Relaxed point defects in Al4CON2 (I-42m)

Each is one defect in a periodic cell, named by the atoms that it adds and removes. Nearby atoms may have rearranged, and its site needn't be the most stable one. Unless it was free, the lattice is the bulk crystal's, which may come from another functional.

One O vacancy (Al40C10N20O9, charge +2), loosely relaxed in r2SCAN:
79
Lattice="-8.7817 4.3908 0 -4.3908 -8.7817 0 4.3908 0 8.9591" pbc="T T T"
C -8.771 -4.365 -0.001
C -4.369 -4.392 0.002
O -6.592 -2.203 0.015
O -2.196 -2.196 0
C -8.812 -0.009 0.001
C -8.759 4.376 0.001
Al -9.825 -5.471 1.102
Al -5.471 -5.432 1.118
Al -12.084 -3.316 1.112
Al -1.072 -1.082 1.11
Al -7.702 1.037 1.104
Al -3.349 1.082 1.103
Al -7.715 -3.309 1.163
Al -3.311 -3.318 1.153
Al -9.867 -1.078 1.153
Al -5.465 -1.081 1.15
N -4.379 -6.57 2.198
N -10.949 -4.388 2.199
N -6.584 -4.394 2.247
N -4.381 -2.194 2.246
N -6.59 0 2.241
N -2.216 -0.007 2.189
N -8.787 2.171 2.196
N -4.39 2.196 2.243
N -2.199 -4.395 2.259
N -8.792 -2.195 2.253
Al -1.282 1.279 3.119
Al -7.499 3.106 3.119
Al -7.666 -5.502 3.335
Al -3.282 -5.511 3.332
Al -9.894 -3.289 3.333
Al -5.513 -3.26 3.334
Al -1.107 -3.276 3.326
Al -7.659 -1.129 3.335
Al -3.277 -1.104 3.325
Al -5.508 1.107 3.33
C -2.209 -6.609 4.471
O -8.779 -4.409 4.483
O -4.377 -4.395 4.478
O -0.012 -4.391 4.477
C -6.586 -2.197 4.477
C -2.179 -2.175 4.463
O -4.391 0.013 4.476
C -6.606 2.212 4.492
C -2.174 2.173 4.493
Al -5.494 -5.507 5.628
Al -1.102 -5.506 5.625
Al -7.649 -3.268 5.624
Al -3.284 -3.276 5.62
Al 1.102 -3.277 5.628
Al -5.522 -1.125 5.621
Al -3.277 1.102 5.63
Al -5.508 3.28 5.635
Al -3.104 -7.506 5.837
Al -1.287 -1.281 5.833
N -6.579 -4.4 6.708
N -2.188 -4.386 6.707
N -8.779 -2.197 6.717
N -4.391 -2.2 6.709
N -6.589 0.008 6.703
N -4.39 2.19 6.706
N -4.392 -6.568 6.759
N 0.001 -2.216 6.759
N -2.226 -0.002 6.762
N 2.221 -0.008 6.769
Al 1.085 -5.46 7.807
Al -3.307 -5.426 7.84
Al -5.469 -3.318 7.808
Al 1.074 -1.082 7.844
Al -5.471 1.07 7.807
Al -1.08 1.069 7.83
Al -3.312 3.312 7.803
Al -1.032 -7.699 7.852
Al -1.083 -3.342 7.856
Al -3.36 -1.097 7.854
O -2.188 2.185 8.948
O -2.192 -6.576 8.956
O -6.587 -2.197 8.951
C -0.017 -0.011 8.955

One O vacancy (Al40C10N20O9, charge +1, atomic moments summing to 0.4 μB), loosely relaxed in r2SCAN:
79
Lattice="-8.7817 4.3908 0 -4.3908 -8.7817 0 4.3908 0 8.9591" pbc="T T T"
C -8.776 -4.379 -0.001
C -4.38 -4.392 0
O -6.59 -2.201 0.01
C -8.797 -0.007 0
C -8.768 4.382 0.001
Al -3.309 -7.707 1.125
Al -9.839 -5.47 1.12
Al -5.468 -5.446 1.129
Al -3.315 -3.32 1.148
Al -9.862 -1.077 1.148
Al -5.463 -1.077 1.148
Al -1.073 -1.079 1.124
Al -7.703 1.051 1.121
Al -3.336 1.079 1.121
Al -7.713 -3.315 1.155
N -4.382 -6.573 2.21
N -10.957 -4.389 2.211
N -6.585 -4.394 2.244
N -8.786 -2.194 2.247
N -4.385 -2.197 2.243
N -6.588 -0.001 2.241
N -2.211 -0.006 2.205
N -8.785 2.175 2.208
N -4.39 2.195 2.241
N -2.197 -4.394 2.25
Al -1.197 1.196 3.216
Al -7.584 3.19 3.218
Al -7.659 -5.512 3.333
Al -3.275 -5.515 3.331
Al -9.899 -3.281 3.33
Al -5.513 -3.265 3.335
Al -1.115 -3.271 3.327
Al -7.659 -1.127 3.336
Al -3.272 -1.112 3.326
Al -5.514 1.117 3.33
C -2.203 -6.602 4.473
O -8.78 -4.402 4.48
O -4.38 -4.394 4.479
O -0.008 -4.391 4.477
C -6.586 -2.198 4.478
C -2.185 -2.183 4.468
O -4.392 0.006 4.477
C -6.597 2.203 4.487
C -2.181 2.182 4.487
Al -5.501 -5.511 5.628
Al -1.116 -5.514 5.626
Al -7.654 -3.269 5.624
Al -3.272 -3.269 5.624
Al 1.11 -3.273 5.628
Al -5.518 -1.126 5.622
Al -3.273 1.111 5.627
Al -5.511 3.274 5.63
Al -3.191 -7.588 5.741
Al -1.201 -1.198 5.738
N -4.393 -6.571 6.748
N -6.583 -4.397 6.712
N -2.19 -4.389 6.712
N -8.781 -2.197 6.717
N -4.39 -2.2 6.713
N 0.002 -2.213 6.747
N -6.586 0.003 6.71
N -2.218 0.001 6.748
N -4.391 2.191 6.71
N 2.215 -0.007 6.753
Al -1.05 -7.703 7.836
Al 1.077 -5.461 7.81
Al -3.309 -5.444 7.829
Al -5.466 -3.32 7.81
Al -1.079 -3.331 7.838
Al -3.339 -1.089 7.836
Al 1.073 -1.079 7.832
Al -5.466 1.071 7.81
Al -1.078 1.071 7.824
Al -3.315 3.314 7.808
O -2.193 -6.581 8.958
O -6.586 -2.196 8.951
O 2.196 -2.198 8.958
C -0.01 -0.006 8.956
O -2.192 2.19 8.954

One C vacancy (Al40C9N20O10, charge +2), loosely relaxed in r2SCAN:
79
Lattice="-8.7817 4.3908 0 -4.3908 -8.7817 0 4.3908 0 8.9591" pbc="T T T"
O -6.551 -6.611 0.005
C -8.773 -4.397 0.002
O -6.587 -2.194 0.002
C -4.398 0.009 0.01
O -6.621 2.226 0.007
Al -9.835 -5.471 1.144
Al -5.466 -5.437 1.144
Al -7.701 -3.316 1.143
Al -5.473 -1.073 1.149
Al -7.705 1.05 1.145
Al -3.338 1.088 1.146
Al -3.26 -7.646 1.168
Al -3.333 -3.327 1.167
Al -9.841 -1.065 1.16
Al -1.137 -1.132 1.175
N -4.399 -6.612 2.205
N -11.007 -4.399 2.194
N -6.581 -4.39 2.242
N -2.194 -4.395 2.246
N -8.785 -2.205 2.237
N -4.388 -2.186 2.244
N -6.593 0 2.249
N -2.165 0.02 2.2
N -8.772 2.225 2.198
N -4.39 2.201 2.248
Al -7.655 -5.506 3.337
Al -3.262 -5.515 3.346
Al -9.895 -3.275 3.331
Al -5.516 -3.263 3.34
Al -1.121 -3.27 3.339
Al -7.66 -1.133 3.34
Al -3.273 -1.117 3.337
Al -5.521 1.129 3.339
Al -1.123 1.127 3.348
Al -7.665 3.277 3.341
C -6.589 -6.58 4.488
C -2.191 -6.609 4.48
O -8.785 -4.396 4.485
O -4.387 -4.395 4.48
C -6.592 -2.203 4.49
C -2.184 -2.182 4.467
O -8.781 -0.002 4.479
O -4.391 0.013 4.48
O 0.002 0.006 4.478
C -6.59 2.213 4.48
Al -3.273 -7.663 5.628
Al -5.505 -5.511 5.622
Al -1.122 -5.515 5.617
Al -7.663 -3.274 5.619
Al -3.256 -3.261 5.617
Al 1.116 -3.257 5.62
Al -5.514 -1.126 5.621
Al -1.126 -1.117 5.626
Al -3.27 1.119 5.624
Al -5.516 3.277 5.621
N -4.39 -6.587 6.719
N -2.182 -4.393 6.712
N -4.385 -2.197 6.714
N -0.002 -2.187 6.721
N -6.588 0.006 6.709
N -2.202 0.008 6.722
N -6.612 -4.384 6.763
N -8.773 -2.225 6.76
N 2.222 -0.006 6.769
N -4.403 2.228 6.761
Al -1.133 -7.644 7.793
Al -3.324 -5.446 7.795
Al 1.082 -5.442 7.811
Al -5.436 -3.312 7.814
Al -1.075 -3.309 7.816
Al -3.315 -1.077 7.816
Al 1.046 -1.075 7.823
Al -5.475 1.054 7.814
Al -1.064 1.061 7.802
Al -3.258 3.258 7.79
C 0.008 -4.383 8.956
O -6.616 -2.228 8.951
O 2.224 -2.159 8.958
C -4.397 -0.005 8.956

One C vacancy (Al40C9N20O10, charge -2), loosely relaxed in r2SCAN:
79
Lattice="-8.7817 4.3908 0 -4.3908 -8.7817 0 4.3908 0 8.9591" pbc="T T T"
O -6.65 -6.546 0.012
O -6.511 2.157 0.014
Al -9.822 -5.448 1.123
Al -5.453 -5.447 1.132
Al -7.716 -3.306 1.139
Al -3.303 -3.299 1.134
Al -9.875 -1.089 1.135
Al -5.458 -1.077 1.141
Al -7.727 1.067 1.132
Al -3.346 1.058 1.127
Al -3.591 -7.784 1.213
Al -0.787 -1.007 1.194
N -10.911 -4.363 2.177
N -6.604 -4.377 2.238
N -2.201 -4.392 2.245
N -8.769 -2.172 2.242
N -4.402 -2.215 2.24
N -6.569 -0.008 2.24
N -2.247 -0.023 2.18
N -4.387 2.197 2.23
N -4.415 -6.453 2.305
N -8.757 2.067 2.313
Al 1.064 -1.039 3.235
Al -1.065 1.053 3.243
Al -7.647 -5.533 3.33
Al -9.899 -3.261 3.304
Al -5.517 -3.281 3.34
Al -7.652 -1.112 3.34
Al -3.273 -1.128 3.3
Al -5.53 1.155 3.329
Al -3.265 -5.494 3.36
Al -1.131 -3.29 3.353
C -2.165 2.152 4.446
C -6.613 2.266 4.443
C -2.186 -6.596 4.485
O -8.766 -4.391 4.481
O -4.404 -4.386 4.524
O 0.003 -4.398 4.495
C -6.584 -2.207 4.485
C -2.209 -2.188 4.482
O -4.407 0 4.472
O 0.013 0.011 4.548
Al -1.111 -5.513 5.617
Al -7.669 -3.278 5.631
Al -3.283 -3.262 5.627
Al -5.524 -1.115 5.626
Al -1.116 -1.109 5.616
Al -3.271 1.112 5.588
Al -7.642 1.155 5.607
Al -5.508 3.28 5.614
Al -3.231 -7.666 5.666
Al -5.559 -5.54 5.652
N -4.386 -6.585 6.722
N -2.185 -4.383 6.706
N -8.76 -2.161 6.679
N -4.412 -2.208 6.714
N 0.01 -2.178 6.706
N -6.584 0.019 6.716
N -2.21 -0.005 6.712
N -4.402 2.162 6.654
N -6.675 -4.428 6.792
N 2.286 0.025 6.801
Al -3.316 -5.453 7.808
Al 1.07 -5.471 7.836
Al -5.502 -3.322 7.837
Al -1.06 -3.302 7.801
Al -3.334 -1.083 7.806
Al 1.103 -1.072 7.835
Al -5.452 1.105 7.84
Al -1.075 1.064 7.808
Al -0.924 -7.627 7.939
Al -3.476 3.222 7.939
C -4.369 -4.37 8.934
C 0 -4.359 8.947
O -6.573 -2.189 8.926
O -2.196 -2.193 8.946
O 2.177 -2.199 8.936
C -4.395 -0.029 8.95
C -0.018 -0.017 8.936

One C vacancy (Al40C9N20O10, charge +1, atomic moments summing to 0.4 μB), loosely relaxed in r2SCAN:
79
Lattice="-8.7817 4.3908 0 -4.3908 -8.7817 0 4.3908 0 8.9591" pbc="T T T"
O -6.591 -6.575 0.011
O -6.584 -2.194 0
C -8.785 -0.005 0.002
C -4.395 0 0.011
O -6.584 2.188 0.018
Al -3.366 -7.605 1.078
Al -9.853 -5.463 1.13
Al -5.467 -5.439 1.145
Al -7.705 -3.313 1.14
Al -1.028 -1.17 1.09
Al -3.321 1.082 1.137
Al -3.327 -3.328 1.157
Al -9.85 -1.069 1.154
Al -5.467 -1.077 1.152
Al -7.707 1.05 1.155
N -11.063 -4.376 2.143
N -4.404 -6.572 2.243
N -6.585 -4.383 2.24
N -8.788 -2.202 2.237
N -4.382 -2.193 2.243
N -2.108 -0.002 2.155
N -8.767 2.187 2.246
N -4.392 2.202 2.238
N -2.198 -4.397 2.251
N -6.587 -0.008 2.256
Al -7.659 -5.506 3.332
Al -9.93 -3.272 3.302
Al -5.512 -3.268 3.341
Al -1.123 -3.273 3.346
Al -7.66 -1.141 3.345
Al -3.242 -1.119 3.308
Al -5.516 1.132 3.34
Al -1.108 1.128 3.341
Al -7.672 3.285 3.332
Al -3.271 -5.515 3.357
C -2.193 -6.608 4.483
O -8.794 -4.393 4.466
O -4.401 -4.396 4.501
C -6.588 -2.217 4.492
C -2.189 -2.182 4.475
O -8.777 0.001 4.478
O -4.382 0.006 4.464
O 0.01 0.008 4.495
C -6.583 2.233 4.476
C -2.201 2.194 4.478
Al -1.12 -5.51 5.611
Al -7.677 -3.278 5.624
Al -3.268 -3.26 5.62
Al 1.127 -3.249 5.615
Al -5.513 -1.129 5.615
Al -1.122 -1.113 5.627
Al -3.269 1.113 5.617
Al -5.503 3.284 5.63
Al -3.246 -7.658 5.66
Al -5.538 -5.523 5.651
N -4.391 -6.588 6.732
N -2.186 -4.387 6.71
N -8.768 -2.186 6.714
N -4.398 -2.203 6.718
N 0.011 -2.178 6.719
N -6.581 0.009 6.701
N -2.201 0.001 6.725
N -4.407 2.188 6.718
N -6.672 -4.41 6.807
N 2.279 0.018 6.818
Al -3.322 -5.445 7.806
Al 1.079 -5.441 7.8
Al -5.465 -3.317 7.822
Al -1.067 -3.308 7.81
Al -3.322 -1.08 7.817
Al 1.073 -1.07 7.834
Al -5.468 1.057 7.812
Al -1.07 1.062 7.817
Al -1.029 -7.6 7.878
Al -3.361 3.215 7.878
O -6.586 -2.19 8.94
C -4.387 -4.386 8.958
C 0.005 -4.384 8.953
O 2.195 -2.197 8.954

One Al vacancy (Al39C10N20O10, charge -3), relaxed in r2SCAN:
79
Lattice="-8.7817 4.3908 0 -4.3908 -8.7817 0 4.3908 0 8.9591" pbc="T T T"
C -8.75 0.022 0.004
Al -7.739 -3.314 1.145
Al -3.329 -3.332 1.134
Al -9.888 -1.097 1.08
Al -5.46 -1.073 1.142
Al -1.003 -1.02 1.15
Al -7.698 1.104 1.137
Al -3.285 1.054 1.133
Al -5.454 -5.477 1.17
Al -9.856 -5.431 1.16
N -6.632 -4.358 2.243
N -2.192 -4.39 2.219
N -8.79 -2.169 2.225
N -4.399 -2.204 2.246
N -6.578 0.003 2.236
N -4.352 2.158 2.222
N -2.197 -0.018 2.256
N -8.767 2.187 2.261
N -4.539 -6.446 2.368
N -10.826 -4.531 2.371
Al -3.281 -5.559 3.274
Al -7.671 -5.517 3.341
Al -9.947 -3.273 3.289
Al -5.529 -3.283 3.346
Al -1.124 -3.274 3.314
Al -7.667 -1.121 3.325
Al -3.26 -1.133 3.335
Al -5.5 1.132 3.329
Al -1.119 1.159 3.315
Al -7.608 3.275 3.321
C -2.189 -6.564 4.471
O -8.759 -4.393 4.529
O -4.405 -4.356 4.521
O -0.003 -4.392 4.476
C -6.598 -2.188 4.484
C -2.187 -2.208 4.477
O -4.385 -0.024 4.479
O -0.001 -0.001 4.486
C -6.583 2.154 4.503
C -2.227 2.184 4.506
Al -3.267 -7.651 5.594
Al -5.526 -5.511 5.62
Al -1.124 -5.518 5.622
Al -7.67 -3.273 5.637
Al -3.277 -3.269 5.618
Al -5.524 -1.123 5.639
Al -1.109 -1.122 5.606
Al -7.653 1.106 5.638
Al -3.275 1.112 5.633
Al -5.509 3.26 5.623
N -4.387 -6.587 6.709
N -0.008 -6.574 6.712
N -6.576 -4.388 6.713
N -2.195 -4.386 6.711
N -4.372 -2.191 6.708
N -0.003 -2.199 6.715
N -6.592 0.004 6.729
N -2.179 -0.01 6.716
N 2.171 0.002 6.681
N -4.391 2.166 6.707
Al -1.046 -7.741 7.829
Al -3.314 -5.463 7.814
Al -5.503 -3.292 7.845
Al -1.074 -3.323 7.813
Al -3.322 -1.065 7.811
Al 1.097 -1.077 7.813
Al -5.459 1.081 7.829
Al -1.065 1.077 7.816
Al -3.346 3.348 7.832
Al 1.086 -5.506 7.858
O -6.427 -2.035 8.767
O -2.216 -6.582 8.942
C -4.382 -4.386 8.939
O -2.164 2.183 8.946
C -4.42 4.363 8.921
C -0.022 -4.391 8.954
O -2.194 -2.188 8.955
O 2.156 -2.238 8.953
C 0.008 -0.013 8.951

One Al vacancy (Al39C10N20O10, charge -2, atomic moments summing to 0.5 μB), relaxed in r2SCAN:
79
Lattice="-8.7817 4.3908 0 -4.3908 -8.7817 0 4.3908 0 8.9591" pbc="T T T"
O -2.206 -2.206 0.006
C -8.755 0.021 0.006
C -4.377 -0.007 0.001
Al -7.731 -3.313 1.144
Al -3.331 -3.331 1.143
Al -9.894 -1.105 1.078
Al -5.458 -1.073 1.145
Al -7.696 1.087 1.149
Al -3.292 1.063 1.146
Al -5.452 -5.46 1.174
Al -9.842 -5.435 1.166
Al -1.063 -1.08 1.204
N -6.621 -4.357 2.246
N -2.196 -4.397 2.218
N -8.794 -2.177 2.22
N -4.393 -2.197 2.25
N -6.574 0.001 2.243
N -4.351 2.168 2.233
N -4.529 -6.493 2.323
N -10.874 -4.525 2.324
N -2.198 -0.014 2.263
N -8.773 2.179 2.264
Al -3.287 -5.577 3.262
Al -7.663 -5.509 3.345
Al -9.963 -3.282 3.267
Al -5.523 -3.276 3.347
Al -1.129 -3.289 3.326
Al -7.67 -1.128 3.323
Al -3.267 -1.129 3.348
Al -5.501 1.135 3.336
Al -1.12 1.159 3.327
Al -7.614 3.273 3.326
C -2.191 -6.579 4.466
O -8.763 -4.393 4.522
O -4.403 -4.364 4.512
C -6.592 -2.184 4.485
C -2.185 -2.206 4.476
O -8.784 -0.004 4.476
O -4.382 -0.01 4.49
O 0 -0.004 4.495
C -6.58 2.167 4.505
C -2.221 2.193 4.512
Al -3.267 -7.656 5.599
Al -5.512 -5.506 5.619
Al -1.125 -5.517 5.612
Al -7.666 -3.268 5.628
Al -3.271 -3.272 5.615
Al -5.518 -1.119 5.637
Al -1.114 -1.12 5.61
Al -7.655 1.114 5.633
Al -3.273 1.122 5.641
Al -5.504 3.269 5.618
N -4.382 -6.588 6.714
N -0.002 -6.571 6.719
N -6.571 -4.379 6.721
N -2.19 -4.391 6.708
N -4.365 -2.187 6.704
N -0.004 -2.196 6.715
N -6.587 0.015 6.721
N -2.182 -0.002 6.721
N 2.193 0.003 6.71
N -4.391 2.196 6.734
Al -1.086 -7.67 7.805
Al -3.316 -5.455 7.811
Al 1.097 -5.481 7.848
Al -5.478 -3.279 7.838
Al -1.076 -3.319 7.812
Al -3.318 -1.064 7.814
Al 1.082 -1.078 7.812
Al -5.459 1.074 7.827
Al -1.057 1.072 7.816
Al -3.271 3.311 7.81
O -6.447 -2.052 8.762
O -2.202 -6.582 8.941
C -4.38 -4.386 8.941
C 4.274 -0.117 8.858
O -2.168 2.191 8.946
C -0.015 -4.382 8.952
O -2.192 -2.185 8.956

One interstitial O atom (Al40C10N20O11, charge -2), loosely relaxed in r2SCAN:
81
Lattice="-8.7817 4.3908 0 -4.3908 -8.7817 0 4.3908 0 8.9591" pbc="T T T"
Al -9.828 -5.491 1.109
Al -12.073 -3.39 1.1
Al -7.756 -3.333 1.085
Al -9.8 -1.064 1.096
Al -1.087 -1.084 1.116
Al -5.48 -1.018 1.112
Al -7.724 1.094 1.126
Al -3.299 1.066 1.111
Al -5.336 -5.367 1.32
Al -3.425 -3.429 1.332
N -4.333 -6.788 2.217
N -10.925 -4.425 2.214
N -6.777 -4.386 2.202
N -1.993 -4.406 2.222
N -8.775 -2.201 2.199
N -4.43 -2.008 2.223
N -6.625 0.022 2.222
N -2.192 -0.009 2.222
N -8.763 2.23 2.23
N -4.399 2.153 2.219
O -4.388 -4.4 2.549
Al -7.682 -5.533 3.314
Al -3.258 -5.51 3.277
Al -9.891 -3.266 3.306
Al -5.515 -3.283 3.265
Al -1.084 -3.26 3.329
Al -7.663 -1.137 3.311
Al -3.27 -1.105 3.32
Al -5.523 1.107 3.318
Al -1.105 1.089 3.313
Al -7.637 3.278 3.319
C -6.564 -6.587 4.456
C -2.181 -6.591 4.461
O -8.791 -4.405 4.476
C -6.585 -2.207 4.459
C -2.2 -2.206 4.47
O -8.758 -0.001 4.488
O -4.39 0.01 4.479
O 0.016 -0.023 4.481
C -6.58 2.191 4.467
O -4.377 -4.398 4.874
Al -3.255 -7.661 5.614
Al -1.118 -5.518 5.619
Al -7.661 -3.281 5.603
Al -5.508 -1.133 5.604
Al -1.113 -1.135 5.604
Al -7.649 1.118 5.617
Al -3.259 1.123 5.595
Al -5.514 3.266 5.615
Al -5.501 -5.521 5.658
Al -3.259 -3.278 5.671
N -4.38 -6.623 6.72
N -6.623 -4.405 6.712
N -2.153 -4.396 6.735
N -8.774 -2.211 6.702
N -4.388 -2.166 6.727
N 0.012 -2.193 6.702
N -6.573 -0.006 6.695
N -2.181 0 6.685
N 2.204 -0.007 6.708
N -4.389 2.178 6.686
Al -1.07 -7.705 7.82
Al -3.287 -5.489 7.807
Al 1.076 -5.467 7.793
Al -5.475 -3.327 7.767
Al -1.04 -3.329 7.812
Al -3.305 -1.059 7.786
Al 1.086 -1.088 7.82
Al -5.479 1.08 7.81
Al -1.061 1.062 7.787
Al -3.331 3.3 7.785
O -2.207 -6.626 8.922
C -4.414 -4.412 8.89
C 0.027 -4.398 8.904
O -6.565 -2.209 8.924
O -2.202 -2.187 8.926
O 2.225 -2.173 8.915
C -4.356 0.022 8.911
C 0 0.01 8.922
O -2.193 2.186 8.931
C -4.389 4.352 8.922

One interstitial O atom (Al40C10N20O11, charge -1, atomic moments summing to 0.7 μB), loosely relaxed in r2SCAN:
81
Lattice="-8.7817 4.3908 0 -4.3908 -8.7817 0 4.3908 0 8.9591" pbc="T T T"
Al -9.83 -5.5 1.125
Al -12.066 -3.394 1.102
Al -7.747 -3.313 1.088
Al -9.809 -1.078 1.098
Al -1.093 -1.086 1.124
Al -5.482 -1.014 1.113
Al -7.722 1.101 1.138
Al -3.295 1.065 1.119
Al -5.34 -5.39 1.291
Al -3.425 -3.411 1.305
N -4.346 -6.79 2.204
N -10.928 -4.424 2.217
N -6.766 -4.405 2.185
N -2.006 -4.387 2.206
N -8.775 -2.201 2.203
N -4.421 -2.011 2.214
N -6.623 0.021 2.225
N -2.192 -0.01 2.227
N -8.764 2.233 2.235
N -4.397 2.15 2.225
O -4.391 -4.404 2.525
Al -7.688 -5.538 3.318
Al -3.273 -5.512 3.28
Al -9.89 -3.27 3.307
Al -5.493 -3.277 3.272
Al -1.08 -3.253 3.33
Al -7.663 -1.132 3.313
Al -3.271 -1.101 3.322
Al -5.522 1.105 3.323
Al -1.109 1.083 3.316
Al -7.638 3.28 3.326
C -6.559 -6.581 4.458
C -2.187 -6.587 4.453
O -8.787 -4.403 4.472
C -6.584 -2.216 4.452
C -2.206 -2.209 4.471
O -8.762 -0.002 4.484
O -4.389 0.007 4.481
O 0.013 -0.019 4.482
C -6.579 2.191 4.47
O -4.376 -4.397 4.851
Al -3.26 -7.66 5.617
Al -1.116 -5.517 5.619
Al -7.658 -3.289 5.608
Al -5.502 -1.136 5.606
Al -1.115 -1.132 5.607
Al -7.65 1.117 5.618
Al -3.261 1.128 5.598
Al -5.514 3.269 5.616
Al -5.495 -5.517 5.663
Al -3.263 -3.281 5.674
N -4.38 -6.62 6.725
N -6.611 -4.404 6.725
N -2.155 -4.4 6.735
N -8.777 -2.218 6.697
N -4.387 -2.169 6.732
N 0.012 -2.188 6.699
N -6.571 -0.009 6.694
N -2.191 0.002 6.69
N 2.204 -0.004 6.705
N -4.387 2.185 6.69
Al -1.073 -7.707 7.816
Al -3.278 -5.498 7.807
Al -5.466 -3.321 7.775
Al -1.043 -3.319 7.797
Al -7.703 -1.085 7.779
Al -3.309 -1.061 7.79
Al 1.085 -1.083 7.816
Al -5.484 1.088 7.807
Al -1.065 1.064 7.791
Al -3.323 3.299 7.791
O -2.194 -6.619 8.931
C -4.406 -4.423 8.902
C 0.027 -4.399 8.883
O -6.565 -2.213 8.925
O -2.202 -2.186 8.927
O 2.214 -2.178 8.919
C -4.363 0.03 8.92
C 0.004 0.015 8.924
O -2.192 2.188 8.938
C -4.396 4.35 8.924

One interstitial N atom (Al40C10N21O10, charge +1), loosely relaxed in r2SCAN:
81
Lattice="-8.7817 4.3908 0 -4.3908 -8.7817 0 4.3908 0 8.9591" pbc="T T T"
O -6.507 -6.55 0.036
C -8.758 -4.416 0.023
O -10.917 -2.258 0.003
O -2.253 -2.247 0.048
C -4.392 0.013 0.028
O -6.582 2.188 0.031
C -8.765 4.362 0.042
C -8.813 0.036 0.053
N -4.005 -4.748 0.399
Al -9.839 -5.478 1.165
Al -12.06 -3.357 1.171
Al -7.71 -3.321 1.151
Al -9.834 -1.093 1.182
Al -5.479 -1.058 1.153
Al -1.053 -1.077 1.194
Al -7.71 1.079 1.187
Al -3.321 1.065 1.178
Al -5.468 -5.578 1.3
Al -3.197 -3.302 1.319
N -6.555 -4.398 2.224
N -4.398 -2.218 2.226
N -4.343 -6.648 2.309
N -10.945 -4.411 2.272
N -2.133 -4.422 2.34
N -8.76 -2.214 2.268
N 0.007 -2.196 2.295
N -6.585 -0.005 2.271
N -2.193 -0.007 2.261
N -4.381 2.189 2.266
Al -5.516 -3.279 3.346
Al -3.229 -5.555 3.403
Al -7.66 -5.522 3.356
Al -9.88 -3.285 3.37
Al -1.08 -3.273 3.416
Al -7.652 -1.131 3.37
Al -3.284 -1.107 3.351
Al -5.519 1.126 3.363
Al -1.111 1.09 3.377
Al -7.633 3.263 3.372
C -2.148 -6.613 4.537
O -8.756 -4.411 4.496
O -4.4 -4.407 4.466
O 0.017 -4.395 4.548
C -6.573 -2.212 4.505
C -2.212 -2.181 4.496
O -4.392 -0.003 4.487
O 0.01 0.005 4.496
C -6.584 2.181 4.525
C -2.186 2.188 4.487
Al -5.503 -5.539 5.642
Al -7.64 -3.309 5.64
Al -3.341 -3.266 5.576
Al -5.5 -1.117 5.629
Al -1.143 -1.046 5.592
Al -3.283 1.142 5.634
Al -3.242 -7.672 5.661
Al -1.095 -5.516 5.69
Al 1.114 -3.271 5.687
Al -5.512 3.263 5.654
N -4.386 -6.613 6.739
N -6.559 -4.416 6.738
N -2.293 -4.39 6.663
N -4.392 -2.191 6.738
N -0.023 -2.101 6.686
N -6.538 0.004 6.747
N -2.219 0.021 6.738
N -4.385 2.205 6.747
N -8.758 -2.257 6.757
N 2.205 -0.015 6.766
Al -1.379 -3.039 7.585
Al -1.044 -7.752 7.846
Al -3.326 -5.472 7.82
Al -5.433 -3.353 7.832
Al -7.612 -1.159 7.762
Al 1.053 -1.057 7.841
Al -3.395 -0.997 7.826
Al -5.455 1.09 7.84
Al -1.08 1.076 7.842
Al -3.301 3.308 7.843
C -0.188 -4.223 8.285
O -2.27 -2.118 8.953

One interstitial N atom (Al40C10N21O10, charge +3), loosely relaxed in r2SCAN:
81
Lattice="-8.7817 4.3908 0 -4.3908 -8.7817 0 4.3908 0 8.9591" pbc="T T T"
O -6.598 -6.551 0.008
C -8.813 -4.376 0.029
O -10.987 -2.167 0
O -6.614 -2.181 0.007
C -8.802 0.039 0.006
C -4.417 0.032 0.03
O -6.61 2.215 0.015
Al -3.332 -7.652 1.118
Al -9.887 -5.452 1.15
Al -5.476 -5.418 1.144
Al -3.322 -3.31 1.145
Al -5.479 -1.117 1.103
Al -1.108 -1.062 1.116
Al -7.714 1.098 1.142
Al -3.283 1.105 1.103
Al -7.743 -3.3 1.159
Al -9.866 -1.042 1.151
N -4.409 -6.556 2.232
N -6.6 -4.358 2.239
N -2.206 -4.373 2.245
N -8.804 -2.168 2.25
N -4.389 -2.182 2.241
N -6.605 -0.01 2.233
N -2.201 0.016 2.243
N -4.394 2.217 2.246
N -11.003 -4.369 2.262
N -0.004 -2.177 2.264
Al -5.181 0.78 3.09
Al 0.854 -0.849 3.196
Al -7.664 -5.468 3.334
Al -3.294 -5.482 3.341
Al -5.516 -3.256 3.341
Al -1.136 -3.277 3.34
Al -9.934 -3.214 3.335
Al -3.194 -1.191 3.329
Al -7.669 -1.132 3.34
Al -1.192 1.214 3.323
C -6.209 1.765 4.412
C -2.233 -6.571 4.484
C -6.627 -6.531 4.491
O -8.835 -4.372 4.488
O -4.405 -4.369 4.487
O 0.021 -4.359 4.496
C -6.582 -2.171 4.477
C -2.161 -2.221 4.507
O -4.3 -0.076 4.464
O -0.082 0.079 4.478
N -6.963 2.652 4.655
Al -3.327 -7.59 5.641
Al -5.535 -5.475 5.629
Al -3.282 -3.264 5.633
Al -7.628 -3.207 5.646
Al -5.491 -1.137 5.619
Al -1.174 -1.082 5.642
Al -3.258 1.14 5.621
Al -1.191 -5.537 5.66
Al 0.859 -3.444 5.838
Al -5.357 3.548 5.819
N -4.43 -6.552 6.738
N -0.008 -6.564 6.728
N -6.605 -4.362 6.73
N -2.216 -4.379 6.74
N -4.397 -2.183 6.732
N -0.034 -2.146 6.748
N -6.579 0.04 6.687
N -2.22 0.031 6.737
N -4.439 2.219 6.686
N 2.15 0.065 6.751
Al 1.073 -5.469 7.845
Al -3.36 -5.435 7.831
Al -5.469 -3.303 7.828
Al -3.347 -1.045 7.823
Al -5.483 1.106 7.831
Al -1.097 1.102 7.83
Al -3.298 3.341 7.837
Al -1.088 -7.639 7.863
Al -1.141 -3.301 7.855
Al 1.05 -1.04 7.857
C -0.002 -4.36 8.941
C -0.013 -8.767 8.958
O 2.18 -2.168 8.955
